Computed properties of Hf6B3N2 (C2/m)

Hf6B3N2 was derived from Zr6C3N2 (C2/m; itself a constructed crystal) by replacing C by B, then replacing Zr by Hf.

How was it computed?
Structure relaxed by r2SCAN in the program VASP. Also run on that structure: the hybrid HSE06 (VASP). Relaxed separately: PBEsol (VASP) and the machine-learned potential PET-OMat-S.

Computing times, on virtual CPUs of a shared Intel Xeon server
Method | k-points | One run
r2SCAN (VASP) | 6×6×6 | not given
r2SCAN (GPAW) | 6×6×6 | 8.3 min on 8 CPUs
PBEsol (VASP) | 6×6×6 | not given
MS-B86bl (VASP) | 6×6×6 | not given
revTPSS (VASP) | 6×6×6 | not given
HSE06 (VASP) | 6×6×6 | not given
PET-OMat-S | n/a | under 1 s on 1 CPU
One run is the wall time to compute the 11-atom cell from scratch, at fixed geometry with those k-points, plus any analysis of its bands, orbitals and charges, which differs between methods. HSE06 (VASP) takes its exact exchange from every second k-point along each axis.

HSE06 tends to make a metal's bands too wide and its moments too large, so a GGA is often nearer to measurement. The density of states is a broadened average over interpolated bands, and can be 20% or more from the value at the Fermi level itself.

Where are the atoms?
data_Hf6B3N2
_symmetry_space_group_name_H-M 'C2/m'
_symmetry_Int_Tables_number 12
_cell_length_a 5.773
_cell_length_b 9.973
_cell_length_c 5.704
_cell_angle_alpha 90
_cell_angle_beta 109.64
_cell_angle_gamma 90
loop_
_atom_site_label
_atom_site_fract_x
_atom_site_fract_y
_atom_site_fract_z
B1 0 0 0
B2 0 0.3355 0
N1 0 0.1676 0.5
Hf1 0.2345 0 0.7504
Hf2 0.2423 0.1742 0.2522

What is known of its stability?
At 0 K, PET-OMat-S finds no imaginary vibration at the zone centre.

What does the calculation predict?
Method | Formation energy (eV/atom) | Volume per atom (Å³) | Bulk modulus (GPa) | Density of states within 0.4 eV of E_F (states/eV per atom)
r2SCAN | −1.124 | 14.06 | n/a | 0.32
HSE06 | n/a | n/a | n/a | 0.23
PBEsol | −1.068 | 13.78 | n/a | 0.39
PET-OMat-S | −1.019 | 14.25 | 181 | n/a

It has no band gap in r2SCAN, and the states at the Fermi level are mainly Hf d. It has none in HSE06 either.